Relaxed structures from a DFT study of a Ge dangling bond (backed by two Si and one Ge) near the interface of SiO2 on relaxed Si0.75Ge0.25(001)

They can include metastable forms and reference structures, such as a clean host or a free molecule. Learned potentials proposed many of the starting structures, and made any amorphous part.

A periodic cell (Ge48H7O144Si224, net moment 1 μB), relaxed in HSE06:
423
Lattice="10.9898 10.9898 0 -10.9898 10.9898 0 0.0872 0.6446 30.3031" pbc="T T T"
H -8.268 8.34 0.054
H 2.723 8.339 0.058
O -0.378 5.274 0.155
O -0.379 16.265 0.156
O -0.081 0.358 0.331
O -0.081 11.348 0.333
O -5.695 9.113 0.441
O 5.298 9.114 0.439
O -7.471 10.934 0.411
O 3.519 10.934 0.413
Ge 1.713 7.315 0.562
Ge -4.386 12.193 0.552
Ge 6.604 12.194 0.552
Ge 1.714 18.305 0.561
Si 4.684 4.711 0.726
Si 4.684 15.702 0.726
Si 0.955 1.524 0.829
Si -4.421 6.26 0.753
Si -1.131 10.186 0.81
Si 9.859 10.185 0.807
Si 0.955 12.513 0.83
Si -4.421 17.25 0.753
Si -1.491 4.37 0.911
Si -1.491 15.36 0.912
Si -5.222 8.229 1.743
Si 5.768 8.23 1.742
Si -8.258 11.387 1.81
Si 2.732 11.386 1.811
Si 2.865 5.696 1.904
Si 0.101 8.492 1.946
Si -5.404 13.895 1.947
Si 5.585 13.895 1.947
Si 2.865 16.687 1.904
Si 0.1 19.482 1.945
Si -2.791 11.2 2.066
Si 8.199 11.2 2.064
Si -0.159 2.968 2.186
Si -0.158 13.958 2.186
Si -2.785 5.659 2.282
Si -2.785 16.649 2.283
Si -6.793 7.112 3.238
Si 4.196 7.111 3.239
Si -9.455 9.825 3.242
Si 1.535 9.825 3.244
Si 1.44 4.33 3.276
Si -1.314 7.151 3.337
Si -4.046 9.665 3.283
Si 6.944 9.665 3.283
Si -6.855 12.605 3.272
Si 4.134 12.606 3.273
Si 1.441 15.32 3.276
Si -1.313 18.141 3.337
Si -1.467 1.562 3.482
Si -4.069 4.153 3.474
Si -1.467 12.553 3.483
Si -4.069 15.143 3.475
Ge -5.49 11.11 4.603
Ge 5.5 11.11 4.603
Si 2.794 2.971 4.671
Ge -5.492 5.657 4.679
Ge 0.048 5.696 4.675
Ge 5.498 5.656 4.68
Si -8.139 8.462 4.652
Si -2.659 8.453 4.74
Si 2.851 8.461 4.652
Si 8.331 8.453 4.74
Ge -10.926 11.137 4.666
Ge 0.064 11.137 4.667
Si 2.794 13.961 4.672
Ge 0.048 16.686 4.675
Si -2.72 2.91 4.889
Si -2.719 13.9 4.891
Ge 1.433 1.583 6.076
Si -1.313 4.32 6.125
Si 4.126 4.304 6.098
Ge -4.051 7.042 6.086
Ge 1.455 7.098 6.07
Si -6.832 9.792 6.076
Si -1.308 9.794 6.114
Si 4.158 9.792 6.077
Si 9.682 9.794 6.114
Ge -4.125 12.477 6.137
Ge 6.865 12.477 6.137
Ge 1.433 12.572 6.077
Si -1.312 15.309 6.126
Si 4.127 15.294 6.098
Ge -4.051 18.032 6.086
Ge 1.455 18.088 6.07
Si -5.458 8.444 7.441
Si 5.532 8.444 7.442
Si 0.047 2.95 7.469
Si -2.682 5.666 7.485
Si 2.793 5.679 7.465
Si 0.047 8.439 7.481
Si -2.675 11.141 7.485
Si 8.314 11.141 7.485
Si -8.179 11.162 7.453
Si 2.812 11.162 7.454
Si -5.495 13.921 7.467
Si 0.048 13.939 7.47
Si 5.495 13.921 7.468
Si -2.682 16.656 7.485
Si 2.793 16.669 7.464
Si 0.047 19.429 7.48
Si -1.331 1.575 8.808
Si 1.433 4.295 8.809
Si -6.833 7.076 8.791
Si -1.343 7.069 8.822
Si 4.157 7.076 8.792
Si -9.542 9.79 8.818
Si -4.061 9.775 8.804
Si 1.449 9.789 8.819
Si 6.929 9.774 8.805
Si -6.853 12.561 8.822
Si -1.33 12.563 8.809
Si 4.138 12.56 8.822
Si -4.06 15.259 8.804
Si 1.435 15.284 8.81
Si 6.93 15.259 8.805
Si -1.343 18.06 8.823
Si -2.677 2.932 10.182
Ge 0.02 5.646 10.182
Si -8.172 8.43 10.188
Si -2.713 8.437 10.176
Si 2.818 8.429 10.189
Ge -5.445 11.17 10.182
Ge 0.053 11.171 10.194
Ge 5.546 11.17 10.183
Si -8.189 13.942 10.182
Si -2.676 13.922 10.181
Si 2.803 13.942 10.183
Ge 0.021 16.636 10.182
Ge -5.468 16.655 10.159
Ge 5.521 16.655 10.159
Si -2.712 19.427 10.177
Ge 0.052 22.164 10.193
Si -1.359 9.782 11.542
Si -1.359 20.776 11.541
Si -1.346 4.27 11.592
Ge 1.438 7.028 11.58
Ge -4.081 7.064 11.584
Si -6.816 9.787 11.568
Si 4.175 9.786 11.569
Ge -9.539 12.594 11.616
Ge -4.039 12.576 11.609
Ge 1.452 12.593 11.616
Ge 6.951 12.575 11.612
Si -6.842 15.289 11.564
Si -1.345 15.26 11.591
Si 4.15 15.288 11.566
Ge 1.439 18.019 11.578
Ge -4.08 18.053 11.585
Si -2.708 5.65 12.932
Si -0.018 8.4 12.881
Si -8.125 11.177 12.94
Si 2.865 11.175 12.94
Si -5.443 14.003 12.946
Si 5.549 14.002 12.95
Si -2.705 16.638 12.933
Si -0.017 19.394 12.876
Si 0.041 2.972 13.004
Si 2.79 5.608 12.978
Si -5.491 8.427 12.971
Si 5.5 8.425 12.972
Si -2.654 11.15 12.958
Si 8.336 11.148 12.963
Si 0.043 13.962 13.002
Si 2.79 16.599 12.977
Si 1.383 9.781 14.126
Si 1.383 20.773 14.126
Si -1.335 6.984 14.268
Si 4.076 7.054 14.301
Si -4.014 9.738 14.272
Si 6.977 9.733 14.276
Si -6.732 12.59 14.283
Si -1.328 12.578 14.315
Si 4.257 12.587 14.284
Si 9.658 12.581 14.32
Si -4.112 15.391 14.346
Si 6.878 15.392 14.348
Si -1.333 17.979 14.263
Si 4.075 18.046 14.3
Si 1.444 4.272 14.419
Si 1.446 15.262 14.417
Si -2.65 8.371 15.635
Si 2.636 8.424 15.559
Ge 0.086 11.138 15.614
Ge -5.302 11.176 15.638
Ge 5.684 11.17 15.639
Si -2.699 13.994 15.618
Si 8.286 14.003 15.622
Si -2.647 19.355 15.641
Si 2.638 19.417 15.558
Ge 0.089 22.13 15.615
Si -8.153 13.822 15.728
Si 2.834 13.82 15.728
Ge 0.054 5.723 15.796
Ge 5.47 5.818 15.779
Ge 0.064 16.719 15.793
Ge 5.466 16.806 15.777
Ge -7.234 10.156 16.685
Ge 3.751 10.154 16.686
Si -0.872 9.344 16.828
Si -8.966 11.821 16.821
Si 2.019 11.82 16.821
Si -0.871 20.335 16.83
Si 0.864 7.697 16.957
Si -3.877 12.571 17
Si 7.106 12.57 16.997
Si 0.868 18.691 16.958
Si -4.097 7.245 17.126
Si 6.886 7.253 17.135
Ge -1.251 15.149 17.143
Si -6.787 15.229 17.064
Si 4.199 15.227 17.063
Ge -1.236 4.129 17.164
H -0.227 3.066 17.614
O -2.647 11.966 17.93
O 8.339 11.969 17.927
O -3.448 6.111 18.085
H -7.045 9.755 18.138
H 3.937 9.754 18.14
O -3.491 17.125 18.138
O 3.274 5.065 18.179
O -4.669 8.383 18.173
O 6.315 8.412 18.164
Si -5.528 13.62 18.25
O 3.267 16.052 18.176
Si 5.456 13.616 18.25
O -1.265 9.778 18.375
O -1.268 20.77 18.375
O -9.146 11.681 18.483
O 1.838 11.675 18.483
O 1.087 7.589 18.607
O -6.655 12.492 18.646
O 1.089 18.576 18.608
O 4.327 12.492 18.65
Si -2.263 5.4 18.915
Si -2.278 16.407 18.921
Si -2.156 10.933 19.067
Si 8.833 10.939 19.066
O 0.868 5.106 19.303
O 0.858 16.091 19.295
O 2.245 2.962 19.391
Si 2.364 4.537 19.41
O -1.243 6.558 19.442
Si -8.086 12.5 19.396
Si 2.894 12.498 19.396
O 2.231 13.948 19.381
Si 2.354 15.522 19.404
O -1.247 17.555 19.443
Si -4.531 9.047 19.643
Si 6.456 9.062 19.641
Si 0.356 6.597 19.657
O -3.508 10.288 19.674
O 7.482 10.299 19.681
O -4.933 14.131 19.665
O 6.056 14.127 19.664
Si 0.354 17.585 19.654
O -2.937 4.714 20.225
O -5.984 9.573 20.158
O 5.004 9.586 20.16
O -1.277 11.685 20.215
O 9.717 11.69 20.21
O -2.927 15.697 20.231
O 6.976 7.984 20.747
Si -4.378 15.183 20.734
Si 6.605 15.185 20.73
O 2.967 4.933 20.843
O -4.009 7.976 20.753
O 2.958 15.916 20.837
O 3.807 7.385 20.887
O -7.826 12.049 20.912
O 3.148 12.053 20.914
O -5.455 16.379 20.861
O 5.524 16.378 20.851
O 3.795 18.37 20.888
O 0.741 6.913 21.187
O 0.743 17.895 21.184
Si 4.111 5.891 21.414
Si -6.793 8.862 21.377
Si 4.201 8.869 21.379
Si 4.101 16.875 21.41
Si -0.711 11.317 21.691
Si 10.288 11.322 21.685
O -8.107 9.665 21.834
O 2.883 9.665 21.836
O -1.018 9.75 21.889
O -10.106 11.502 21.925
O 0.875 11.489 21.934
O -0.998 20.743 21.885
Si -8.528 11.213 22.095
Si 2.455 11.211 22.098
O -4.215 14.414 22.132
O 6.768 14.42 22.13
Si -4.257 8.029 22.357
Si 6.738 8.04 22.352
O -5.721 8.696 22.601
O 5.274 8.706 22.602
Si 0.433 6.652 22.747
Si 0.433 17.641 22.744
O -1.5 12.161 22.812
O 9.498 12.162 22.808
O -4.145 6.542 22.946
O -4.135 17.544 22.945
O 4.032 5.849 23.021
O 4.025 16.828 23.017
O -0.067 5.165 23.142
O -0.863 7.51 23.131
O -3.159 8.922 23.108
O 7.84 8.936 23.095
O -0.066 16.155 23.143
O -0.864 18.5 23.122
Si -1.555 8.94 23.163
Si -1.546 19.934 23.155
O 1.75 6.995 23.629
O -7.986 11.606 23.562
O 2.999 11.607 23.564
Si 6.37 14.068 23.649
O 1.749 17.986 23.627
O -5.964 13.206 23.747
O 5.027 13.2 23.744
Si -4.618 14.071 23.652
Si 3.092 6.329 24.248
Si -1.9 12.842 24.218
Si 9.092 12.84 24.214
Si 3.091 17.317 24.246
O -3.468 13.146 24.272
O 7.524 13.144 24.261
O -1.069 3.2 24.387
Si -0.955 4.787 24.447
Si -3.952 5.87 24.404
O -1.072 14.192 24.384
Si -0.955 15.779 24.448
Si -3.95 16.868 24.401
O -2.394 5.509 24.547
O -4.766 15.47 24.459
O 6.221 15.463 24.465
O -2.392 16.505 24.549
O -1.149 9.559 24.56
Si -7.04 12.384 24.62
Si 3.948 12.384 24.619
O -1.139 20.546 24.555
O 2.77 5.042 25.149
O 3.886 7.401 25.158
O 2.767 16.034 25.152
O 3.89 18.389 25.151
O -7.944 13.452 25.414
O 3.046 13.454 25.412
O -4.511 6.931 25.502
O -1.586 11.923 25.498
O 9.399 11.919 25.493
O -4.512 17.926 25.5
O -6.343 11.428 25.738
O 4.643 11.427 25.738
O -0.174 5.198 25.793
Si -0.933 10.497 25.811
O -0.174 16.185 25.795
Si -0.932 21.485 25.808
O 0.663 10.626 26.013
O 0.664 21.622 26.011
Si 3.154 3.871 26.176
Si -5.868 7.519 26.201
Si 5.122 7.521 26.203
Si 3.153 14.861 26.176
O -5.77 9.061 26.682
O 5.221 9.062 26.685
O -6.395 15.07 26.872
O 4.593 15.07 26.873
Si -6.502 10.464 27.045
Si 4.487 10.465 27.046
O -1.6 9.847 27.135
O -1.598 20.834 27.13
O 2.906 10.249 27.303
O -8.084 10.251 27.3
O 2.149 3.87 27.412
Si -0.428 5.122 27.376
Si -9.563 10.845 27.416
Si 1.426 10.842 27.417
O 2.148 14.858 27.412
Si -0.427 16.11 27.378
O 4.869 6.611 27.515
O 4.865 17.601 27.513
O -1.92 5.64 27.736
O -1.92 16.629 27.737
O -9.645 12.403 27.762
O 1.344 12.402 27.762
O -0.285 3.597 27.947
O -0.285 14.585 27.949
Si -5.857 16.079 28.011
Si 5.131 16.08 28.011
O 0.658 6.125 28.053
O -4.294 15.703 28.147
O 6.695 15.704 28.146
O 0.659 17.113 28.054
Si 1.167 2.927 28.247
Si 1.166 13.915 28.247
O 0.617 10.009 28.541
O -5.932 11.078 28.451
O 5.057 11.081 28.451
O 0.618 20.999 28.538
Si -0.94 9.532 28.572
Si -0.939 20.521 28.569
Si -3.049 5.431 28.866
Si -3.048 16.42 28.867
O -0.903 7.98 28.958
O -0.902 18.97 28.957
Si 0.3 6.971 29.389
Si 0.301 17.961 29.39
O -3.616 6.809 29.544
O -6.561 15.928 29.46
O 4.428 15.929 29.46
O -3.615 17.798 29.545
H -3.584 13.378 29.626
H 7.407 13.378 29.626
O -1.751 10.312 29.724
O 9.24 10.313 29.72
O 1.538 2.99 29.809
O 1.539 13.978 29.809
O -2.433 4.48 30.042
O -2.433 15.47 30.043
Si -5.92 11.209 30.092
Si 5.07 11.21 30.092

A periodic cell (Ge48H7O144Si224, charge -1), relaxed in HSE06:
423
Lattice="10.9898 10.9898 0 -10.9898 10.9898 0 0.0872 0.6446 30.3031" pbc="T T T"
H -8.271 8.339 0.053
H 2.719 8.339 0.052
O -0.386 5.28 0.155
O -0.384 16.269 0.153
O -0.08 0.361 0.331
O -0.08 11.35 0.329
O -5.693 9.113 0.433
O 5.294 9.112 0.437
O -7.471 10.934 0.41
O 3.517 10.934 0.409
Ge 1.711 7.315 0.562
Ge -4.387 12.195 0.553
Ge 6.602 12.193 0.552
Ge 1.711 18.305 0.561
Si 4.685 4.713 0.726
Si 4.684 15.701 0.725
Si 0.956 1.525 0.83
Si -4.421 6.26 0.753
Si -1.129 10.187 0.807
Si 9.861 10.187 0.81
Si 0.955 12.515 0.829
Si -4.42 17.251 0.754
Si -1.492 4.37 0.914
Si -1.492 15.361 0.912
Si -5.224 8.231 1.74
Si 5.765 8.23 1.743
Si -8.257 11.385 1.81
Si 2.731 11.386 1.809
Si 2.864 5.697 1.904
Si 0.099 8.493 1.946
Si -5.406 13.895 1.949
Si 5.583 13.894 1.948
Si 2.864 16.687 1.903
Si 0.1 19.482 1.946
Si -2.791 11.2 2.064
Si 8.198 11.2 2.065
Si -0.159 2.969 2.186
Si -0.159 13.959 2.185
Si -2.788 5.658 2.284
Si -2.786 16.648 2.284
Si -6.795 7.112 3.237
Si 4.195 7.112 3.24
Si -9.456 9.825 3.244
Si 1.533 9.825 3.244
Si 1.439 4.331 3.277
Si -1.316 7.151 3.338
Si -4.048 9.666 3.281
Si 6.942 9.666 3.283
Si -6.857 12.605 3.273
Si 4.132 12.605 3.273
Si 1.439 15.32 3.277
Si -1.315 18.141 3.339
Si -1.468 1.564 3.483
Si -1.468 12.553 3.483
Si -4.071 15.143 3.477
Si 6.918 15.143 3.476
Ge -5.491 11.11 4.605
Ge 5.498 11.11 4.605
Ge 0.061 0.147 4.668
Si 2.792 2.971 4.673
Ge -5.495 5.657 4.681
Ge 0.046 5.697 4.676
Ge 5.496 5.657 4.682
Si -8.14 8.461 4.653
Si -2.662 8.454 4.74
Si 2.849 8.462 4.653
Si 8.328 8.453 4.741
Ge 0.062 11.138 4.668
Si 2.792 13.96 4.672
Ge 0.046 16.686 4.677
Si -2.722 2.91 4.891
Si -2.721 13.899 4.891
Ge 1.43 1.583 6.078
Si -1.316 4.32 6.127
Si 4.124 4.304 6.1
Ge -4.054 7.043 6.087
Ge 1.452 7.098 6.072
Si -6.835 9.792 6.078
Si -1.311 9.795 6.115
Si 4.155 9.792 6.078
Si 9.679 9.794 6.116
Ge -4.126 12.477 6.139
Ge 6.862 12.477 6.139
Ge 1.43 12.573 6.079
Si -1.315 15.309 6.128
Si 4.123 15.294 6.099
Ge -4.053 18.033 6.089
Ge 1.453 18.088 6.072
Si -5.461 8.443 7.443
Si 5.529 8.444 7.444
Si 0.044 2.95 7.471
Si -2.685 5.666 7.487
Si 2.79 5.68 7.467
Si 0.043 8.44 7.482
Si -2.678 11.142 7.488
Si 8.31 11.14 7.487
Si -8.182 11.162 7.455
Si 2.808 11.162 7.456
Si -5.497 13.922 7.47
Si 0.045 13.939 7.473
Si 5.491 13.921 7.469
Si -2.685 16.656 7.488
Si 2.789 16.668 7.467
Si 0.043 19.428 7.483
Si -1.335 1.573 8.811
Si 1.431 4.295 8.812
Si -6.837 7.076 8.793
Si -1.348 7.071 8.824
Si 4.154 7.076 8.796
Si -9.545 9.79 8.82
Si -4.065 9.775 8.806
Si 1.444 9.791 8.822
Si 6.925 9.774 8.808
Si -6.856 12.56 8.824
Si -1.334 12.564 8.814
Si 4.132 12.561 8.825
Si -4.062 15.259 8.808
Si 1.43 15.285 8.815
Si 6.925 15.26 8.806
Si -1.346 18.058 8.827
Si -2.682 2.931 10.183
Ge 0.017 5.647 10.183
Si -8.178 8.428 10.19
Si -2.715 8.44 10.179
Si 2.814 8.432 10.191
Ge -5.446 11.172 10.185
Ge 0.05 11.174 10.199
Ge 5.54 11.17 10.185
Si -8.19 13.943 10.184
Si -2.678 13.924 10.187
Si 2.797 13.941 10.188
Ge 0.014 16.632 10.189
Ge -5.471 16.655 10.164
Ge 5.515 16.654 10.163
Si -2.717 19.425 10.18
Ge 0.046 22.16 10.196
Si -1.366 9.789 11.546
Si -1.361 20.768 11.546
Si -1.35 4.27 11.591
Ge 1.435 7.03 11.582
Ge -4.087 7.067 11.585
Si -6.819 9.785 11.567
Si 4.168 9.789 11.575
Ge -9.541 12.59 11.615
Ge -4.043 12.576 11.614
Ge 1.441 12.601 11.626
Ge 6.945 12.575 11.615
Si -6.84 15.284 11.569
Si -1.351 15.261 11.604
Si 4.142 15.291 11.57
Ge -4.08 18.048 11.592
Ge 1.434 18.018 11.583
Si -2.712 5.65 12.931
Si -0.02 8.407 12.88
Si -8.129 11.172 12.939
Si 2.858 11.182 12.945
Si -2.712 16.639 12.949
Si -0.03 19.379 12.886
Si 0.038 2.97 13.001
Si 2.79 5.609 12.977
Si -5.496 8.428 12.976
Si 5.495 8.425 12.971
Si 8.33 11.144 12.961
Si -2.652 11.16 12.968
Si -5.436 14.008 12.956
Si 0.034 13.963 13.022
Si 5.54 14.003 12.951
Si 2.776 16.591 12.985
Si 1.372 9.792 14.132
Si 1.38 20.761 14.119
Si -1.338 6.988 14.263
Si 4.075 7.053 14.303
Si -4.021 9.747 14.272
Si 6.971 9.731 14.278
Si -6.733 12.585 14.277
Si -1.366 12.611 14.342
Si 4.243 12.601 14.296
Si 9.658 12.574 14.315
Si 6.874 15.393 14.347
Si -1.325 17.958 14.289
Si 4.063 18.046 14.298
Si 1.444 4.269 14.413
Si 1.408 15.293 14.44
Si -4.093 15.367 14.37
Si -2.652 8.377 15.629
Si 2.635 8.43 15.552
Ge -5.303 11.188 15.645
Ge 0.072 11.161 15.612
Ge 5.676 11.173 15.635
Si 8.286 13.999 15.614
Si -2.657 19.348 15.633
Si 2.617 19.401 15.563
Ge 0.083 22.115 15.607
Si -8.156 13.815 15.722
Si 2.806 13.837 15.731
Si -2.627 14.086 15.699
Ge 0.056 5.726 15.785
Ge 5.473 5.808 15.766
Ge 5.459 16.807 15.775
Ge -0.039 16.64 15.872
Ge -7.239 10.145 16.672
Ge 3.736 10.167 16.686
Si -0.871 9.353 16.82
Si -8.971 11.81 16.807
Si 2.002 11.839 16.825
Si -0.872 20.315 16.818
Si 0.864 7.703 16.947
Si 0.837 18.641 16.941
Si -3.862 12.607 16.976
Si 7.11 12.568 16.991
Ge -1.233 4.13 17.149
Si -4.095 7.245 17.12
Si -6.785 15.225 17.053
Si 4.193 15.229 17.066
Si -4.077 18.194 17.128
Ge -0.945 14.806 17.335
H -0.222 3.07 17.604
O -2.675 11.939 17.921
O 8.341 11.97 17.925
O -3.446 6.111 18.082
H 3.941 9.747 18.132
H -7.054 9.752 18.129
O -3.432 17.047 18.057
O 3.269 5.058 18.169
O 6.333 8.344 18.178
O -4.66 8.385 18.171
Si -5.53 13.613 18.24
Si 5.459 13.616 18.239
O 3.302 16.062 18.206
O -1.265 9.771 18.371
O -1.256 20.771 18.364
O -9.156 11.677 18.471
O 1.843 11.686 18.49
O 1.087 7.584 18.599
O -6.664 12.482 18.62
O 4.347 12.475 18.64
O 1.073 18.57 18.596
Si -2.211 16.291 18.826
Si -2.258 5.396 18.902
Si -2.157 10.931 19.058
Si 8.835 10.928 19.053
O 0.872 5.1 19.304
O 0.897 16.095 19.344
O 2.241 2.954 19.389
Si 2.367 4.528 19.403
O -1.24 6.551 19.439
Si -8.089 12.492 19.378
Si 2.917 12.495 19.393
O 2.284 13.953 19.407
Si 2.385 15.528 19.431
O -1.252 17.503 19.415
Si 0.36 6.593 19.648
Si -4.522 9.046 19.641
Si 6.47 9.028 19.635
Si 0.336 17.579 19.645
O -3.493 10.278 19.696
O 7.484 10.277 19.657
O -4.987 14.118 19.68
O 6.044 14.134 19.659
O -2.926 4.699 20.212
O -5.976 9.572 20.158
O 5.017 9.559 20.152
O -1.27 11.681 20.204
O 9.708 11.677 20.211
O -2.931 15.664 20.175
O -4.007 7.967 20.75
Si -4.369 15.184 20.703
Si 6.616 15.18 20.723
O 2.976 4.921 20.836
O 6.997 7.978 20.762
O -5.443 16.388 20.848
O 3.799 7.375 20.893
O -7.83 12.036 20.895
O 3.181 12.037 20.909
O 2.988 15.909 20.872
O 5.552 16.383 20.87
O 3.812 18.367 20.898
O 0.744 6.912 21.18
O 0.715 17.925 21.179
Si 4.122 5.879 21.404
Si -6.779 8.863 21.379
Si 4.207 8.857 21.373
Si 4.127 16.877 21.426
Si -0.693 11.319 21.673
Si 10.285 11.308 21.68
O -8.094 9.66 21.842
O 2.893 9.659 21.835
O -0.985 9.751 21.885
O -10.107 11.479 21.918
O 0.893 11.499 21.919
O -1.014 20.733 21.888
Si -8.526 11.207 22.083
Si 2.471 11.207 22.088
O -4.213 14.431 22.12
O 6.783 14.407 22.122
Si -4.242 8.036 22.353
Si 6.741 8.031 22.36
O -5.705 8.702 22.604
O 5.276 8.697 22.602
Si 0.443 6.655 22.739
Si 0.433 17.648 22.735
O -1.481 12.157 22.802
O 9.51 12.157 22.81
O 4.038 5.83 23.014
O -4.122 6.552 22.951
O 4.059 16.844 23.036
O -4.14 17.535 22.955
O -0.061 5.17 23.143
O -0.85 7.513 23.13
O -3.141 8.935 23.093
O 7.837 8.921 23.121
O -0.063 16.16 23.137
Si -1.537 8.946 23.154
O -0.851 18.505 23.163
Si -1.549 19.931 23.167
O 1.762 6.994 23.62
O -7.989 11.615 23.551
O 3.008 11.605 23.559
Si -4.612 14.072 23.631
Si 6.382 14.063 23.641
O 1.761 17.98 23.611
O -5.955 13.2 23.737
O 5.031 13.205 23.743
Si 3.103 6.323 24.237
Si -1.891 12.843 24.201
Si 9.098 12.841 24.209
O -3.459 13.144 24.245
Si 3.097 17.32 24.245
O 7.525 13.126 24.256
O -1.081 3.212 24.373
Si -0.95 4.797 24.447
Si -3.943 5.874 24.404
O -1.062 14.191 24.376
Si -0.949 15.779 24.44
Si -3.948 16.856 24.405
O -4.762 15.458 24.464
O 6.245 15.458 24.457
O -2.382 5.529 24.565
O -1.137 9.558 24.558
Si -7.036 12.385 24.608
Si 3.954 12.384 24.614
O -2.389 16.497 24.552
O -1.146 20.571 24.557
O 3.898 7.396 25.147
O 2.769 16.032 25.146
O 2.775 5.045 25.151
O 3.877 18.393 25.169
O -7.936 13.454 25.408
O 3.052 13.452 25.412
O -4.519 6.926 25.503
O -1.587 11.926 25.487
O 9.419 11.942 25.502
O -4.505 17.912 25.511
O -6.348 11.424 25.73
O 4.649 11.427 25.735
O -0.165 5.188 25.797
Si -0.93 10.504 25.804
O -0.171 16.182 25.791
Si -0.926 21.5 25.811
O 0.666 10.638 26.01
O 0.671 21.621 26.015
Si 3.159 3.871 26.172
Si -5.871 7.52 26.206
Si 5.126 7.516 26.2
Si 3.157 14.862 26.171
O -5.763 9.063 26.684
O 5.223 9.059 26.681
O -6.392 15.068 26.875
O 4.598 15.077 26.868
Si -6.499 10.466 27.041
Si 4.491 10.463 27.04
O -1.596 9.856 27.13
O -1.595 20.85 27.134
O -8.079 10.245 27.305
O 2.909 10.247 27.295
O 2.153 3.867 27.408
Si -0.423 5.115 27.378
Si -9.556 10.842 27.419
Si 1.431 10.845 27.414
O 2.155 14.859 27.41
Si -0.426 16.108 27.373
O 4.863 6.612 27.515
O 4.868 17.605 27.523
O -1.916 5.634 27.738
O -1.918 16.626 27.737
O -9.634 12.401 27.767
O 1.355 12.403 27.765
O -0.28 14.584 27.946
O -0.28 3.591 27.952
Si -5.858 16.081 28.011
Si 5.133 16.082 28.011
O 0.662 6.12 28.057
O -4.294 15.707 28.148
O 6.696 15.705 28.147
O 0.66 17.112 28.052
Si 1.174 2.925 28.248
Si 1.173 13.917 28.246
O -5.93 11.085 28.447
O 5.057 11.078 28.448
O 0.622 10.011 28.536
O 0.622 21 28.542
Si -0.936 9.536 28.566
Si -0.936 20.526 28.57
Si -3.046 5.429 28.868
O -0.9 7.982 28.946
Si -3.047 16.421 28.867
O -0.901 18.973 28.947
Si 0.299 6.972 29.388
Si 0.299 17.962 29.386
O -3.612 6.808 29.545
O -6.562 15.929 29.461
O 4.428 15.925 29.459
O -3.612 17.8 29.545
H -3.588 13.381 29.626
H 7.403 13.376 29.625
O -1.747 10.312 29.72
O 9.242 10.312 29.724
O 1.545 2.99 29.811
O 1.541 13.982 29.809
O -2.434 4.478 30.044
O -2.434 15.47 30.043
Si -5.92 11.211 30.089
Si 5.068 11.209 30.089
